Relaxed point defects in NaAsK2 (P63/mmc)

Each is one defect in a periodic cell, named by the atoms that it adds and removes. Nearby atoms may have rearranged, and its site needn't be the most stable one. Unless it was free, the lattice is the bulk crystal's, which may come from another functional.

One interstitial As atom (As13K24Na12, charge +1, atomic moments summing to 1 μB), loosely relaxed in r2SCAN:
49
Lattice="5.3255 -9.2241 0 5.3255 0 10.5068 -7.9883 -4.6121 10.5068" pbc="T T T"
Na 5.253 -9.5 2.617
As 4.418 -6.712 2.577
Na 2.421 -4.547 2.647
K -0.077 -3.106 4.413
K 2.237 -7.945 4.511
K 5.26 -6.194 6.01
K 2.619 -1.552 6.12
K 2.643 -10.849 6.241
K -0.009 -6.082 6.27
Na 5.314 -9.219 7.813
As 7.967 -7.69 7.803
Na 2.666 -4.609 7.818
As 5.314 -3.079 7.813
As -0.014 -12.304 7.943
As -2.656 -7.685 7.934
As 2.667 -7.682 7.882
As -0.007 -3.075 7.895
Na -0.013 -9.241 7.981
Na -2.675 -4.611 8.001
K 5.365 -6.06 9.435
K 2.677 -1.598 9.523
K -5.404 -6.201 9.601
K 0.051 -6.151 9.648
K -2.764 -10.798 9.66
K 2.703 -10.709 9.652
K 7.528 -7.944 11.226
K 2.851 -7.533 11.299
K 5.242 -3.137 11.35
K 0.125 -12.357 11.369
K -2.643 -7.53 11.364
K 0.044 -3.088 11.386
As -1.64 -10.137 13.135
Na 0.679 -8.854 13.114
As -5.332 -6.159 13.125
As 5.27 -6.145 13.15
Na -2.588 -4.581 13.121
As 2.606 -1.582 13.136
As 2.774 -10.791 13.151
Na 5.244 -9.306 13.152
As 0.072 -6.06 13.155
Na 2.652 -4.582 13.164
K 0.17 -12.335 14.879
K -2.601 -7.503 14.902
K 0.019 -3.089 14.908
K 2.804 -7.573 15
K 2.719 -10.733 16.699
K 0.053 -6.116 16.697
Na 0.006 -9.218 18.278
Na -2.671 -4.605 18.348

One interstitial As atom (As13K24Na12, charge +3), relaxed in r2SCAN:
49
Lattice="5.3255 -9.2241 0 5.3255 0 10.5068 -7.9883 -4.6121 10.5068" pbc="T T T"
Na 2.642 -4.802 2.464
Na 5.232 -9.074 2.679
K 2.618 -7.637 4.371
K -0.127 -3.171 4.4
K 2.756 -10.619 6.196
K 0.05 -6.158 6.174
K 5.234 -6.224 6.221
K 2.617 -1.458 6.196
As -0.048 -12.265 7.701
Na -0.024 -9.222 7.837
As -2.655 -7.646 7.794
As 7.967 -7.645 7.81
Na -2.615 -4.584 7.816
As 0.005 -3.055 7.84
As 5.313 -3.004 7.817
As 2.644 -7.686 7.924
Na 2.66 -4.584 7.876
Na 5.32 -9.205 7.962
K 2.608 -10.904 9.545
K -2.952 -10.474 9.503
K -0.033 -6.136 9.548
K -5.185 -6.03 9.511
K 5.347 -6.097 9.581
K 2.615 -1.553 9.568
K -0.578 -12.043 10.993
K 2.669 -7.696 11.292
K 8.059 -7.736 11.252
K 5.35 -2.986 11.262
K -2.542 -7.476 11.392
K -0.031 -3.24 11.352
As -3.259 -4.199 12.005
As 2.495 -11.237 13.041
Na 5.567 -9.159 12.953
As -4.941 -5.649 13.047
Na 2.737 -4.627 12.993
As -2.745 -10.682 13.101
Na -0.128 -9.205 13.1
As 5.333 -6.155 13.065
As 2.768 -1.52 13.073
As 0.092 -6.198 13.231
Na -2.224 -4.793 14.488
K -0.153 -12.143 14.883
K -2.686 -7.91 14.94
K 2.737 -7.607 14.889
K 0.371 -2.987 14.86
K 2.651 -10.761 16.674
K 0.072 -6.159 16.716
Na -0.091 -9.164 18.234
Na -2.688 -4.573 18.397

One interstitial As atom (As13K24Na12, charge -1), loosely relaxed in r2SCAN:
49
Lattice="5.3255 -9.2241 0 5.3255 0 10.5068 -7.9883 -4.6121 10.5068" pbc="T T T"
Na 2.709 -4.755 2.68
Na 5.244 -9.215 2.851
As 4.83 -6.48 3.857
K 0.054 -3.132 4.36
K 2.181 -7.95 4.641
K 2.723 -1.569 6.136
K 2.718 -10.85 6.169
K -0.038 -6.095 6.198
K 5.202 -6.184 6.794
As 0.007 -12.348 7.74
As -2.704 -7.658 7.722
Na -2.717 -4.64 7.827
Na 5.314 -9.279 7.854
Na -0.018 -9.249 7.874
As 7.98 -7.747 7.915
As -0.022 -3.108 7.903
Na 2.629 -4.612 7.991
As 5.302 -3.065 8.017
As 2.569 -7.757 8.083
K -2.662 -10.74 9.129
K 2.603 -10.79 9.628
K -5.395 -6.187 9.56
K -0.05 -6.216 9.62
K 2.613 -1.505 9.658
K 5.471 -6.2 9.885
K -2.761 -7.441 11.239
K 0.033 -12.44 11.29
K 2.646 -7.667 11.439
K -0.063 -3.147 11.393
K 5.305 -3.035 11.479
K 8.192 -7.71 11.577
As -2.484 -10.526 12.099
Na 0.023 -9.196 12.862
Na 5.279 -9.272 13.028
As 2.639 -10.787 13.094
As -0.042 -6.144 13.12
Na 2.631 -4.617 13.135
As -5.364 -6.162 13.16
As 5.256 -6.178 13.197
As 2.613 -1.609 13.154
Na -2.741 -4.632 13.266
K -2.64 -7.931 14.8
K 2.603 -7.687 14.822
K 0.015 -3.1 14.812
K -0.149 -12.188 14.893
K 2.639 -10.813 16.468
K -0.102 -6.18 16.592
Na -0.012 -9.231 18.371
Na -2.695 -4.635 18.419

One interstitial As atom (As13K24Na12, charge -3), relaxed in r2SCAN:
49
Lattice="5.3255 -9.2241 0 5.3255 0 10.5068 -7.9883 -4.6121 10.5068" pbc="T T T"
Na 5.362 -9.27 2.662
Na 2.707 -4.616 2.758
K 2.685 -7.715 4.332
K 0.036 -3.076 4.385
K 5.245 -6.157 6.091
K 2.733 -10.731 6.159
K 0.05 -6.146 6.164
K 2.717 -1.556 6.231
As 0.148 -12.22 7.623
As 7.849 -7.618 7.62
Na 0.02 -9.242 7.802
As -2.636 -7.681 7.826
Na -2.655 -4.601 7.799
As 5.351 -3.192 7.769
Na 5.341 -9.208 7.858
As 2.644 -7.684 7.937
Na 2.705 -4.605 7.899
As 0.017 -3.099 7.928
K -2.648 -10.857 9.581
K 2.625 -10.794 9.59
K -0.025 -6.169 9.612
K -5.404 -6.096 9.606
K 5.405 -6.128 9.584
K 2.774 -1.471 9.638
As -7.971 -4.619 10.503
K -0.063 -12.38 11.386
K -2.717 -7.722 11.432
K 2.696 -7.679 11.394
K 8.108 -7.742 11.386
K 0.052 -3.054 11.411
K 5.368 -2.981 11.421
As 2.673 -10.746 13.079
Na -0.017 -9.243 13.149
As 0.045 -6.16 13.071
As -2.662 -10.661 13.247
Na 5.346 -9.229 13.195
As 5.327 -6.163 13.173
Na -2.647 -4.645 13.178
Na 2.683 -4.601 13.178
As -5.156 -6.235 13.4
As 2.545 -1.618 13.366
K -0.032 -12.299 14.788
K 2.647 -7.693 14.845
K -0.038 -3.106 14.837
K -2.56 -7.699 14.928
K 2.648 -10.769 16.617
K -0.002 -6.132 16.665
Na -0.01 -9.235 18.248
Na -2.668 -4.567 18.349

One interstitial As atom (As13K24Na12, charge +2, atomic moments summing to 0.5 μB), loosely relaxed in r2SCAN:
49
Lattice="5.3255 -9.2241 0 5.3255 0 10.5068 -7.9883 -4.6121 10.5068" pbc="T T T"
Na 2.668 -4.751 2.47
Na 5.26 -9.087 2.673
K 2.633 -7.629 4.361
K -0.081 -3.137 4.384
K 2.751 -10.618 6.186
K 5.25 -6.247 6.233
K 0.055 -6.137 6.175
K 2.641 -1.431 6.207
As -0.06 -12.241 7.67
Na -0.031 -9.215 7.824
As -2.654 -7.63 7.825
As 7.954 -7.639 7.842
Na -2.614 -4.575 7.813
As 0.009 -3.053 7.842
As 2.642 -7.68 7.927
Na 2.665 -4.573 7.872
As 5.302 -3.006 7.861
Na 5.3 -9.21 7.984
K 2.558 -10.913 9.532
K -2.995 -10.432 9.499
K -5.183 -5.98 9.52
K -0.002 -6.162 9.556
K 5.324 -6.09 9.602
K 2.599 -1.566 9.594
K -0.664 -11.96 10.951
K 2.677 -7.757 11.328
K 8.05 -7.728 11.281
K 5.375 -2.964 11.282
K -2.513 -7.428 11.443
K -0.099 -3.309 11.375
As -3.422 -4.138 11.916
As 2.484 -11.205 13.019
Na 5.561 -9.195 12.968
As -5.019 -5.695 13.039
Na 2.763 -4.664 12.998
As -2.752 -10.673 13.125
Na -0.075 -9.242 13.135
As 5.369 -6.162 13.076
As 2.771 -1.528 13.075
As 0.195 -6.276 13.249
Na -2.156 -4.84 14.22
K -0.132 -12.169 14.867
K 2.775 -7.63 14.924
K 0.387 -3.03 14.867
K -2.662 -7.911 14.989
K 2.638 -10.785 16.645
K 0.064 -6.152 16.706
Na -0.102 -9.132 18.257
Na -2.688 -4.559 18.379

One interstitial As atom (As13K24Na12, charge -2, atomic moments summing to 0.6 μB), relaxed in r2SCAN:
49
Lattice="5.3255 -9.2241 0 5.3255 0 10.5068 -7.9883 -4.6121 10.5068" pbc="T T T"
Na 5.366 -9.248 2.706
Na 2.712 -4.613 2.741
K 2.68 -7.712 4.347
K 0.034 -3.078 4.392
K 5.244 -6.155 6.091
K 2.706 -10.745 6.159
K 0.031 -6.149 6.17
K 2.698 -1.555 6.21
As 7.856 -7.611 7.645
As 0.105 -12.236 7.695
Na -0.002 -9.24 7.84
Na 5.335 -9.205 7.841
As -2.648 -7.686 7.829
Na -2.654 -4.603 7.832
As 5.33 -3.19 7.777
As 2.635 -7.69 7.919
Na 2.704 -4.613 7.906
As 0.012 -3.094 7.92
K -2.707 -10.853 9.565
K 2.629 -10.781 9.598
K -0.024 -6.172 9.616
K -5.372 -6.142 9.578
K 5.39 -6.129 9.576
K 2.75 -1.442 9.603
As -7.969 -4.619 10.499
K -0.053 -12.406 11.418
K -2.703 -7.721 11.438
K 2.706 -7.675 11.389
K 8.072 -7.698 11.418
K 0.054 -3.065 11.406
K 5.416 -2.991 11.44
As 2.683 -10.755 13.086
Na 0.011 -9.236 13.11
As 0.056 -6.159 13.087
As -2.638 -10.654 13.237
Na 5.351 -9.23 13.166
As 5.338 -6.156 13.172
Na -2.635 -4.655 13.184
Na 2.693 -4.603 13.176
As 2.587 -1.606 13.304
As -5.164 -6.235 13.371
K -0.012 -12.295 14.807
K 2.666 -7.688 14.837
K -0.013 -3.095 14.842
K -2.558 -7.696 14.922
K 2.65 -10.765 16.614
K 0.007 -6.133 16.653
Na -0.032 -9.227 18.273
Na -2.678 -4.603 18.292

As in place of one K atom (As13K23Na12, charge +2), relaxed in r2SCAN:
48
Lattice="5.3255 -9.2241 0 5.3255 0 10.5068 -7.9883 -4.6121 10.5068" pbc="T T T"
Na 5.407 -9.287 2.508
Na 2.638 -4.595 2.504
K 2.964 -7.464 4.33
K 0.048 -3.063 4.353
K 2.693 -10.695 6.044
K 2.808 -1.519 5.968
K 0.029 -6.135 6.079
As 4.9 -5.908 6.8
Na 5.488 -9.15 7.7
Na -2.662 -4.58 7.706
As 0.026 -12.315 7.821
Na -0.316 -9.399 7.786
As -2.678 -7.689 7.811
As 3.112 -7.258 7.787
As 5.214 -3.665 7.773
As -0.045 -2.986 7.85
As 8.088 -7.78 7.976
Na 2.438 -4.452 7.983
K 2.695 -10.807 9.611
K -2.68 -10.691 9.597
K -5.189 -6.148 9.615
K -0.148 -6.065 9.652
K 2.522 -1.527 9.659
K 5.633 -6.326 9.922
K -2.648 -7.634 11.443
K 5.256 -3.143 11.44
K 0.065 -12.326 11.5
K 8.087 -7.8 11.503
K 2.727 -7.6 11.452
K -0.037 -3.073 11.478
As -2.655 -10.755 12.857
Na 0.072 -9.226 12.979
As 2.687 -10.721 13.074
As -5.333 -6.192 13.08
As -0.006 -6.168 13.131
As 2.712 -1.546 13.138
Na 5.406 -9.198 13.223
As 5.372 -6.155 13.223
Na 2.667 -4.627 13.212
Na -2.763 -4.607 13.283
K -2.647 -8.074 14.807
K 2.678 -7.717 14.836
K 0.031 -3.087 14.816
K -0.624 -11.948 15.168
K 2.595 -10.874 16.435
K -0.007 -6.214 16.546
Na 0.038 -9.43 18.242
Na -2.582 -4.36 18.428

As in place of one K atom (As13K23Na12, charge -2), relaxed in r2SCAN:
48
Lattice="5.3255 -9.2241 0 5.3255 0 10.5068 -7.9883 -4.6121 10.5068" pbc="T T T"
Na 5.342 -9.118 2.701
Na 2.846 -4.654 2.837
K 0.021 -3.069 4.412
K 2.674 -7.717 4.511
As 5.338 -5.991 4.64
K 2.651 -10.756 6.239
K 0.067 -6.109 6.233
K 2.598 -1.606 6.344
Na 3.506 -5.077 7.074
Na 5.321 -8.504 7.284
As -0.078 -3.046 7.826
As 0.017 -12.299 7.903
As -2.518 -7.591 7.885
As 8.078 -7.801 7.992
As 2.578 -7.742 8.047
Na -2.652 -4.589 7.951
Na -0.004 -9.218 8.054
As 5.333 -2.976 8.099
K -2.99 -10.517 9.485
K 0.253 -5.925 9.547
K 2.875 -10.668 9.601
K 2.522 -1.7 9.568
K -5.237 -6.495 9.669
K 5.265 -6.124 9.716
K 0.053 -12.301 11.277
K 7.889 -7.813 11.398
K -2.445 -7.572 11.431
K 2.527 -7.762 11.544
K -0.029 -3.066 11.531
K 5.335 -3.034 11.52
As -2.675 -10.79 12.612
As 2.657 -10.762 13.246
As 5.324 -6.157 13.219
As -5.311 -6.144 13.205
Na -2.707 -4.567 13.207
Na 2.678 -4.611 13.234
As 2.647 -1.549 13.221
Na 5.318 -9.202 13.261
As 0.018 -6.109 13.265
Na -0.184 -9.341 13.477
K 0 -12.404 15.016
K 2.67 -7.664 14.966
K 0.002 -3.105 14.981
K -2.68 -7.395 15.111
K 2.649 -10.752 16.749
K 0.048 -6.214 16.851
Na -0.906 -9.77 17.561
Na -2.613 -4.602 18.631

As in place of one K atom (As13K23Na12, charge +1, atomic moments summing to 0.4 μB), relaxed in r2SCAN:
48
Lattice="5.3255 -9.2241 0 5.3255 0 10.5068 -7.9883 -4.6121 10.5068" pbc="T T T"
Na 5.404 -9.282 2.493
Na 2.661 -4.628 2.453
K 3.013 -7.404 4.359
K 0.079 -3.056 4.352
K 2.717 -10.667 6.048
K 2.833 -1.508 5.997
K 0.051 -6.133 6.071
As 4.657 -5.753 6.781
Na 5.501 -9.068 7.702
Na -2.657 -4.577 7.706
As 0.058 -12.311 7.804
Na -0.264 -9.359 7.761
As -2.678 -7.692 7.785
As -0.067 -2.963 7.849
As 3.006 -7.283 7.888
As 5.189 -3.55 7.879
As 8.174 -7.846 7.986
Na 2.386 -4.414 7.992
K -2.653 -10.709 9.543
K 2.705 -10.749 9.594
K -5.196 -6.215 9.596
K -0.131 -6.091 9.634
K 2.545 -1.521 9.653
K 5.626 -6.319 9.827
K -2.628 -7.658 11.445
K 5.253 -3.16 11.442
K 0.087 -12.337 11.481
K 8.105 -7.797 11.479
K 2.753 -7.598 11.463
K -0.04 -3.072 11.466
As -2.621 -10.768 12.795
Na 0.07 -9.24 12.968
As 2.708 -10.727 13.079
As -5.327 -6.213 13.068
As 0.004 -6.168 13.135
As 2.717 -1.555 13.149
Na 5.431 -9.198 13.225
As 5.377 -6.157 13.197
Na 2.667 -4.623 13.216
Na -2.767 -4.626 13.313
K -2.694 -8.138 14.849
K 2.682 -7.735 14.839
K 0.047 -3.082 14.822
K -0.678 -11.935 15.214
K 2.594 -10.919 16.464
K -0.026 -6.232 16.547
Na -0.053 -9.483 18.238
Na -2.547 -4.46 18.484

As in place of one K atom (As13K23Na12, charge -1, atomic moments summing to 0.5 μB), loosely relaxed in r2SCAN:
48
Lattice="5.3255 -9.2241 0 5.3255 0 10.5068 -7.9883 -4.6121 10.5068" pbc="T T T"
Na 5.32 -9.372 2.491
Na 2.782 -4.609 2.876
K -0.031 -3.07 4.43
K 2.847 -7.71 4.526
As 5.339 -5.575 4.53
K 2.581 -10.772 6.222
K 0.092 -6.109 6.241
K 2.589 -1.64 6.326
Na 3.5 -5.057 7.104
Na 5.306 -9.05 7.747
As -0.023 -12.308 7.924
As -2.515 -7.599 7.919
As -0.098 -2.976 7.876
Na -0.013 -9.2 8.021
As 2.627 -7.766 8.008
As 8.02 -7.831 7.964
Na -2.632 -4.581 7.984
As 5.36 -2.99 8.041
K -2.993 -10.545 9.469
K 2.698 -10.716 9.636
K -5.247 -6.44 9.648
K 5.291 -6.184 9.603
K 0.272 -5.922 9.561
K 2.625 -1.764 9.599
K 0.039 -12.307 11.304
K 7.818 -7.807 11.408
K 2.608 -7.731 11.52
K -2.459 -7.602 11.459
K 5.387 -3.194 11.466
K -0.027 -2.982 11.492
As -2.682 -10.863 12.729
Na -2.727 -4.474 13.116
As 2.624 -10.732 13.249
As 5.366 -6.161 13.228
As -5.317 -6.131 13.171
As 0.017 -6.085 13.222
Na 2.674 -4.617 13.206
As 2.665 -1.553 13.199
Na 5.338 -9.198 13.318
Na -0.082 -9.252 13.469
K -0.171 -12.372 15.011
K 2.711 -7.632 14.97
K -0.022 -3.113 14.962
K -2.653 -7.054 15.143
K 2.633 -10.765 16.723
K 0.12 -6.213 16.859
Na -0.856 -9.735 17.585
Na -2.627 -4.618 18.579

As in place of one Na atom (As13K24Na11, charge +2), loosely relaxed in r2SCAN:
48
Lattice="5.3255 -9.2241 0 5.3255 0 10.5068 -7.9883 -4.6121 10.5068" pbc="T T T"
As 5.312 -9.237 1.972
Na 2.506 -4.69 2.707
K 2.747 -7.749 4.43
K -0.007 -2.978 4.427
K 5.329 -6.231 6.222
K 0.025 -6.135 6.179
K 2.575 -1.511 6.235
K 2.716 -10.743 6.262
As 0.021 -12.294 7.835
As 5.318 -3.091 7.802
Na -0.008 -9.231 7.882
As 2.663 -7.694 7.899
As 7.975 -7.688 7.865
Na -2.647 -4.619 7.925
Na 2.671 -4.608 7.87
As 0.015 -3.067 7.943
Na 5.341 -9.23 7.979
As -2.678 -7.699 7.951
K -2.655 -10.924 9.566
K 2.651 -10.731 9.615
K 0.033 -6.163 9.582
K -5.468 -6.07 9.555
K 5.279 -6.147 9.574
K 2.809 -1.472 9.597
K 0.049 -12.288 11.322
K -2.678 -7.685 11.306
K 7.919 -7.635 11.289
K -0.019 -3.093 11.346
K 5.348 -3.149 11.288
K 2.653 -7.689 11.378
As -2.673 -11.21 13.136
As -5.675 -5.973 13.142
As 3.142 -1.264 13.133
As 2.727 -10.749 13.156
Na 0.13 -9.245 13.172
Na 5.272 -9.106 13.153
As -0.073 -6.164 13.161
As 5.318 -6.137 13.152
Na 2.711 -4.72 13.156
Na -2.653 -4.523 13.168
K -0.073 -12.356 14.909
K -2.657 -7.674 14.97
K 2.678 -7.685 14.952
K -0.032 -3.076 14.952
K 2.613 -10.741 16.677
K 0.055 -6.164 16.696
Na -2.664 -4.6 18.294
Na -0.002 -9.236 18.41

As in place of one Na atom (As13K24Na11, charge +4), relaxed in r2SCAN:
48
Lattice="5.3255 -9.2241 0 5.3255 0 10.5068 -7.9883 -4.6121 10.5068" pbc="T T T"
As 5.317 -9.246 2.509
Na 2.455 -4.734 2.664
K 2.588 -7.706 4.491
K -0.073 -3.146 4.495
K 5.324 -6.277 6.212
K -0.011 -6.162 6.238
K 2.504 -1.485 6.191
K 2.723 -10.733 6.276
As 0.027 -12.296 7.845
As 7.98 -7.691 7.85
Na 2.663 -4.606 7.817
As 5.307 -3.084 7.783
Na 0.017 -9.23 7.932
As 2.666 -7.687 7.883
As 0.021 -3.065 7.934
Na 5.321 -9.232 7.954
As -2.677 -7.702 7.981
Na -2.633 -4.602 7.955
K -2.67 -10.922 9.517
K -5.469 -6.079 9.505
K 5.28 -6.147 9.546
K 2.773 -1.492 9.503
K 2.681 -10.726 9.606
K 0.073 -6.138 9.583
K -2.594 -7.655 11.249
K 0.108 -12.242 11.279
K 2.672 -7.696 11.314
K 7.881 -7.661 11.252
K 5.299 -3.179 11.253
K -0.026 -3.093 11.304
As -2.668 -11.422 13.106
As 2.736 -10.742 13.149
Na 0.23 -9.172 13.133
Na 5.183 -9.08 13.123
As -0.083 -6.165 13.145
As 5.31 -6.14 13.148
As -5.88 -5.844 13.129
Na 2.664 -4.848 13.124
Na -2.565 -4.465 13.132
As 3.232 -1.209 13.114
K 0.084 -12.243 14.96
K 2.694 -7.694 14.979
K -2.575 -7.623 15.034
K -0.055 -3.09 14.982
K 2.67 -10.703 16.697
K 0.112 -6.149 16.697
Na -2.67 -4.617 18.21
Na -0.012 -9.24 18.407

As in place of one Na atom (As13K24Na11, charge -2), loosely relaxed in r2SCAN:
48
Lattice="5.3255 -9.2241 0 5.3255 0 10.5068 -7.9883 -4.6121 10.5068" pbc="T T T"
As 4.418 -9.869 2.56
Na 2.835 -4.536 2.662
K 2.853 -7.667 4.244
K 6.944 -8.298 4.266
K 0.25 -3.003 4.292
K 2.884 -10.69 5.985
K 0.135 -6.1 6.062
K 5.338 -6.009 6.181
K 2.828 -1.56 6.275
Na -0.003 -9.281 7.572
Na -2.582 -4.549 7.744
As -0.037 -12.326 7.837
As -2.61 -7.655 7.764
As 2.691 -7.682 7.874
As 7.971 -7.689 7.939
As 0.064 -3.089 7.874
Na 5.342 -9.273 8.03
Na 2.72 -4.561 8.008
As 5.423 -3.059 7.956
K -2.55 -10.571 9.523
K 0.034 -6.199 9.545
K -5.092 -6.128 9.62
K 2.358 -10.835 9.695
K 5.395 -6.17 9.674
K 2.839 -1.457 9.913
K -0.113 -3.115 11.345
K 2.688 -7.67 11.387
K 5.638 -3.052 11.43
K -2.437 -7.573 11.467
K 8.21 -7.565 11.483
K -0.982 -12.825 11.568
As 2.728 -10.681 13.082
Na 5.287 -9.121 13.104
As 0.144 -6.123 13.106
As 5.412 -6.095 13.123
Na 2.723 -4.607 13.136
Na -2.823 -4.389 13.11
As -2.588 -10.393 13.171
Na 0.097 -9.408 13.155
As -4.964 -6.246 13.159
As 2.204 -1.71 13.193
K 2.719 -7.666 14.833
K -2.455 -7.537 14.852
K -0.11 -3.086 14.878
K 2.335 -10.951 16.429
K 0.042 -6.119 16.632
Na 0.036 -9.207 18.42
Na -2.629 -4.595 18.506

As in place of one Na atom (As13K24Na11, charge +1, atomic moments summing to 0.5 μB), loosely relaxed in r2SCAN:
48
Lattice="5.3255 -9.2241 0 5.3255 0 10.5068 -7.9883 -4.6121 10.5068" pbc="T T T"
As 5.252 -9.259 2.243
Na 2.562 -4.681 2.674
K 2.776 -7.74 4.401
K 0.019 -2.965 4.393
K 2.706 -10.749 6.231
K 5.327 -6.184 6.202
K 0.037 -6.129 6.15
K 2.608 -1.532 6.209
As 0.014 -12.297 7.839
As 5.322 -3.087 7.825
Na -0.009 -9.226 7.874
Na 5.333 -9.232 7.94
As -2.671 -7.696 7.917
As 2.664 -7.692 7.901
As 7.974 -7.689 7.855
Na -2.647 -4.619 7.918
Na 2.655 -4.61 7.892
As 0.013 -3.066 7.93
K -2.652 -10.889 9.573
K 2.628 -10.754 9.628
K 0.01 -6.164 9.591
K -5.431 -6.088 9.578
K 5.303 -6.144 9.595
K 2.8 -1.47 9.609
K -2.69 -7.709 11.333
K 7.99 -7.655 11.331
K 5.368 -3.085 11.339
K -0.057 -12.343 11.377
K 2.655 -7.684 11.394
K 0.014 -3.07 11.36
As -2.697 -10.919 13.131
As 2.695 -10.757 13.141
Na 5.309 -9.143 13.144
As -5.442 -6.131 13.139
As -0.038 -6.137 13.146
As 5.33 -6.143 13.141
Na -2.657 -4.552 13.14
As 2.932 -1.391 13.135
Na 0.072 -9.249 13.158
Na 2.721 -4.668 13.167
K -0.139 -12.395 14.863
K -2.672 -7.677 14.915
K 2.68 -7.681 14.909
K -0.023 -3.067 14.917
K 2.599 -10.75 16.647
K 0.038 -6.166 16.677
Na -2.657 -4.599 18.306
Na 0.011 -9.229 18.414

As in place of one Na atom (As13K24Na11, charge -1, atomic moments summing to 0.5 μB), relaxed in r2SCAN:
48
Lattice="5.3255 -9.2241 0 5.3255 0 10.5068 -7.9883 -4.6121 10.5068" pbc="T T T"
As 4.52 -9.685 2.558
Na 2.768 -4.56 2.665
K 2.811 -7.617 4.329
K 0.152 -2.985 4.328
K 2.839 -10.681 6.088
K 0.091 -6.091 6.089
K 5.344 -6.023 6.208
K 2.802 -1.584 6.266
Na -0.007 -9.241 7.627
As -0.019 -12.313 7.832
As -2.622 -7.665 7.784
Na -2.598 -4.561 7.778
As 2.681 -7.676 7.871
As 7.97 -7.696 7.919
As 0.052 -3.067 7.875
Na 5.331 -9.251 8.004
Na 2.696 -4.575 7.997
As 5.402 -3.061 7.957
K -2.555 -10.609 9.495
K 0.017 -6.191 9.55
K -5.137 -6.157 9.598
K 2.4 -10.829 9.686
K 5.362 -6.157 9.658
K 2.825 -1.436 9.809
K -0.066 -3.113 11.328
K 2.665 -7.691 11.381
K -2.487 -7.619 11.443
K 8.176 -7.509 11.401
K 5.537 -3.036 11.418
K -0.778 -12.734 11.531
As 2.752 -10.709 13.084
Na 5.325 -9.158 13.085
As 0.09 -6.102 13.116
As 5.4 -6.123 13.125
Na 2.715 -4.69 13.125
Na -2.777 -4.455 13.14
As -2.631 -10.469 13.158
Na 0.096 -9.409 13.152
As -5.049 -6.283 13.157
As 2.412 -1.711 13.167
K -0.896 -12.831 14.811
K 2.711 -7.696 14.851
K -2.494 -7.587 14.865
K -0.047 -3.077 14.883
K 2.383 -10.944 16.454
K 0.041 -6.127 16.638
Na 0.032 -9.215 18.414
Na -2.611 -4.607 18.468

Na in place of one As atom (As11K24Na13, charge +1, atomic moments summing to 0.3 μB), relaxed in r2SCAN:
48
Lattice="5.3255 -9.2241 0 5.3255 0 10.5068 -7.9883 -4.6121 10.5068" pbc="T T T"
Na 5.33 -9.551 2.495
Na 2.389 -4.432 2.749
K -0.121 -3.114 4.442
K 2.448 -7.798 4.476
K 2.65 -10.788 6.206
K 0.007 -6.122 6.219
K 2.575 -1.599 6.163
K 5.293 -6.132 6.346
As 0.027 -12.308 7.815
As 7.969 -7.702 7.83
Na 2.67 -4.613 7.84
Na 0.015 -9.226 7.933
Na 5.324 -9.224 7.863
As -2.654 -7.676 7.868
As 2.661 -7.697 7.924
Na -2.647 -4.616 7.929
As -0.009 -3.079 7.906
As 5.317 -3.061 7.91
K -2.671 -10.818 9.364
K 2.694 -10.719 9.602
K -5.426 -6.189 9.575
K 0.068 -6.14 9.608
K 5.335 -6.115 9.628
K 2.679 -1.554 9.567
K 0.199 -12.438 11.243
K 7.807 -7.832 11.289
K -2.659 -7.463 11.293
K 5.25 -3.116 11.347
K 2.722 -7.657 11.366
K 0.019 -3.065 11.375
Na -2.678 -10.768 13.108
As 2.677 -10.763 13.123
Na 5.276 -9.248 13.127
Na 0.278 -9.068 13.145
As 5.312 -6.153 13.134
As -5.292 -6.133 13.134
As 0.024 -6.139 13.123
Na -2.588 -4.58 13.121
Na 2.649 -4.608 13.118
As 2.619 -1.543 13.154
K 0.197 -12.417 14.948
K 2.725 -7.608 14.9
K 0.028 -3.091 14.873
K -2.657 -7.427 15.008
K 2.724 -10.703 16.587
K 0.064 -6.129 16.681
Na 0.001 -9.225 18.332
Na -2.674 -4.617 18.392
